Relaxed point defects in Ti4CN3 (Pm-3m)

Each is one defect in a periodic cell, named by the atoms that it adds and removes. Nearby atoms may have rearranged, and its site needn't be the most stable one. Unless it was free, the lattice is the bulk crystal's, which may come from another functional.

Pd in place of one C atom (C8N27PdTi36), relaxed in r2SCAN:
72
Lattice="0 -4.254 -8.508 -8.508 0 4.254 -4.254 8.508 0" pbc="T T T"
N -2.126 -0.008 -8.504
Ti -4.24 -2.132 -6.411
C -2.176 -2.135 -6.383
N -4.26 0 -6.383
Ti -2.154 0.012 -6.373
C -6.38 2.131 -6.378
Ti -4.274 2.111 -6.38
Ti -6.397 4.231 -6.374
N -4.265 4.241 -6.375
N -8.508 4.252 -6.378
Ti -6.385 -2.116 -4.476
N -8.52 -2.129 -4.268
N -4.248 -2.125 -4.263
Ti -2.125 -2.124 -4.253
N -6.381 0.017 -4.268
Ti -10.625 2.098 -4.263
Ti -6.383 2.148 -4.278
N -4.25 2.129 -4.253
N -10.631 4.246 -4.256
N -6.379 4.26 -4.256
Ti -4.214 4.296 -4.279
Ti -8.465 -4.225 -4.215
Ti -8.476 -0.036 -4.213
Ti -4.289 -0.038 -4.226
N -2.123 -0.002 -4.249
N -8.501 2.13 -4.249
Ti -2.118 2.109 -4.228
Ti -8.548 4.3 -4.208
N -4.254 6.383 -4.243
Ti -8.729 -2.133 -2.135
Pd -6.378 -2.125 -2.126
N -8.515 0.005 -2.125
N -4.236 0.018 -2.13
Ti -2.104 0.027 -2.132
Ti -6.368 0.225 -2.134
C -10.635 2.077 -2.115
Ti -8.505 2.128 -2.126
Ti -4.227 2.147 -2.126
C -2.121 2.127 -2.128
C -6.374 2.18 -2.136
Ti -10.64 4.032 -2.118
Ti -6.348 4.246 -2.132
N -8.495 4.252 -2.125
N -4.241 4.259 -2.123
Ti -8.282 6.391 -2.117
C -6.326 6.393 -2.122
Ti -4.261 6.389 -2.096
Ti -8.46 -0.042 -0.042
N -6.377 0.012 0.005
Ti -4.291 -0.024 -0.036
N -2.123 0.002 0.001
N -8.508 2.127 -0.003
N -4.253 2.132 -0.009
Ti -2.142 2.129 -0.022
Ti -6.384 2.159 0.011
N -10.627 4.241 0.016
Ti -8.529 4.293 -0.039
N -6.375 4.266 -0.001
Ti -4.253 4.256 0
N -8.489 6.387 0.016
Ti -6.359 6.383 0.025
N -4.248 6.38 0.011
Ti -10.623 6.374 0.225
N -8.5 0.005 2.127
Ti -6.377 0.002 2.129
Ti -8.53 2.123 2.109
C -6.388 2.132 2.077
Ti -10.631 4.232 2.146
N -8.505 4.256 2.128
Ti -6.377 4.28 2.11
Ti -8.479 6.389 2.148
C -10.621 6.379 2.18
